Relaxed crystal structures

Mg3MnO4 (Pm-3m), relaxed in r2SCAN+rVV10:
{"group": "Pm-3m", "cell": {"a": 4.26}, "sites": [["Mn", "1a", 0, 0, 0], ["Mg", "3c", 0, 0.5, 0.5], ["O", "1b", 0.5, 0.5, 0.5], ["O", "3d", 0.5, 0, 0]]}

Ba3MnO4 (R-3c), relaxed in r2SCAN+rVV10:
{"group": "R-3c", "cell": {"a": 7.95, "c": 16.354}, "sites": [["Ba", "18e", 0.5861, 0, 0.25], ["Mn", "6a", 0, 0, 0.25], ["O", "18e", 0.2411, 0, 0.25], ["O", "6b", 0, 0, 0]]}

Ba3MnO4 (Pmn21), relaxed in r2SCAN+rVV10:
{"group": "Pmn2_1", "cell": {"a": 8.135, "b": 7.212, "c": 5.751}, "sites": [["Ba", "4b", 0.2415, 0.3308, 0.95], ["Ba", "2a", 0.5, 0.8723, 0.9494], ["Mn", "2a", 0, 0.8162, -0.0329], ["O", "4b", 0.223, 0.6896, 0.9006], ["O", "2a", 0, 0.0994, 0.9079], ["O", "2a", 0.5, 0.1971, 0.8206]]}

Ba3MnO4 (P21), relaxed in r2SCAN+rVV10:
{"group": "P2_1", "cell": {"a": 7.83, "b": 5.777, "c": 7.319, "beta": 110.26}, "sites": [["Ba", "2a", 0.3398, 0.95, 1.0637], ["Ba", "2a", 0.3835, 0.9625, 0.5913], ["Ba", "2a", 0.8934, 0.9591, 0.2794], ["Mn", "2a", 0.8291, 0.9654, 0.7276], ["O", "2a", 0.6763, 0.8928, 0.9057], ["O", "2a", 0.6385, 0.9172, 0.4374], ["O", "2a", 0.0785, 0.9205, 0.7094], ["O", "2a", 0.1862, 0.8092, 0.2678]]}

Mg3MnSe4 (P-4m2), relaxed in r2SCAN+rVV10:
{"group": "P-4m2", "cell": {"a": 4.173, "c": 11.795}, "sites": [["Mg", "1a", 0, 0, 0], ["Mg", "2f", 0.5, 0.5, 0.2527], ["Mn", "1d", 0, 0, 0.5], ["Se", "2g", 0, 0.5, 0.1264], ["Se", "2g", 0, 0.5, 0.621]]}

Mg3MnTe4 (Amm2), relaxed in r2SCAN+rVV10:
{"group": "Amm2", "cell": {"a": 4.62, "b": 10.947, "c": 10.8}, "sites": [["Mn", "2a", 0, 0, 0.163], ["Mg", "2a", 0, 0, 0.8266], ["Mg", "4e", 0.5, 0.1695, 0.4926], ["Te", "4d", 0, 0.1916, -0.0017], ["Te", "2b", 0.5, 0, 0.2965], ["Te", "2b", 0.5, 0, 0.6866]]}

Mg3MnTe4 (Pm), relaxed in r2SCAN+rVV10:
{"group": "Pm", "cell": {"a": 7.327, "b": 4.588, "c": 7.877, "beta": 90.75}, "sites": [["Mn", "1a", 0.149, 0, 0.187], ["Mg", "1a", 0.872, 0, 0.8008], ["Mg", "1b", 0.6477, 0.5, 0.2977], ["Mg", "1b", 0.3676, 0.5, 0.6871], ["Te", "1a", 0.2512, 0, 0.851], ["Te", "1a", 0.7765, 0, 0.1442], ["Te", "1b", 0.7464, 0.5, 0.6426], ["Te", "1b", 0.2669, 0.5, 0.3397]]}

Sr3MnTe4 (R-3m), relaxed in r2SCAN+rVV10:
{"group": "R-3m", "cell": {"a": 4.559, "c": 44.85}, "sites": [["Sr", "3a", 0, 0, 0], ["Sr", "6c", 0, 0, 0.2451], ["Mn", "3b", 0, 0, 0.5], ["Te", "6c", 0, 0, 0.1331], ["Te", "6c", 0, 0, 0.3775]]}

Mg3MnO4 (Pmn21), relaxed in r2SCAN+rVV10:
{"group": "Pmn2_1", "cell": {"a": 6.587, "b": 5.707, "c": 5.138}, "sites": [["Mg", "4b", 0.2505, 0.3338, 0], ["Mg", "2a", 0.5, 0.8321, 0], ["Mn", "2a", 0, 0.834, -0.0025], ["O", "4b", 0.2572, 0.6621, 0.8847], ["O", "2a", 0, 0.1777, 0.8846], ["O", "2a", 0.5, 0.1648, 0.8998]]}

Mg3MnO4 (Pmmn), relaxed in r2SCAN+rVV10:
{"group": "Pmmn", "origin": 2, "cell": {"a": 4.242, "b": 7.031, "c": 6.091}, "sites": [["Mg", "2a", 0.25, 0.25, 0.1691], ["Mg", "4e", 0.25, 0.5003, 0.6657], ["Mn", "2b", 0.25, 0.75, 0.1663], ["O", "2a", 0.25, 0.25, 0.835], ["O", "2b", 0.25, 0.75, 0.8231], ["O", "4e", 0.25, 0.0075, 0.338]]}

Ca3MnO4 (Cmc21), relaxed in r2SCAN+rVV10:
{"group": "Cmc2_1", "cell": {"a": 3.367, "b": 26.597, "c": 4.784}, "sites": [["Mn", "4a", 0, 0.0375, 0.268], ["Ca", "4a", 0, 0.5898, 0.7482], ["Ca", "4a", 0, 0.155, 0.2457], ["Ca", "4a", 0, 0.7181, 0.7455], ["O", "4a", 0, 0.0351, 0.702], ["O", "4a", 0, 0.5892, 0.241], ["O", "4a", 0, 0.1558, 0.7453], ["O", "4a", 0, 0.7174, 0.2454]]}
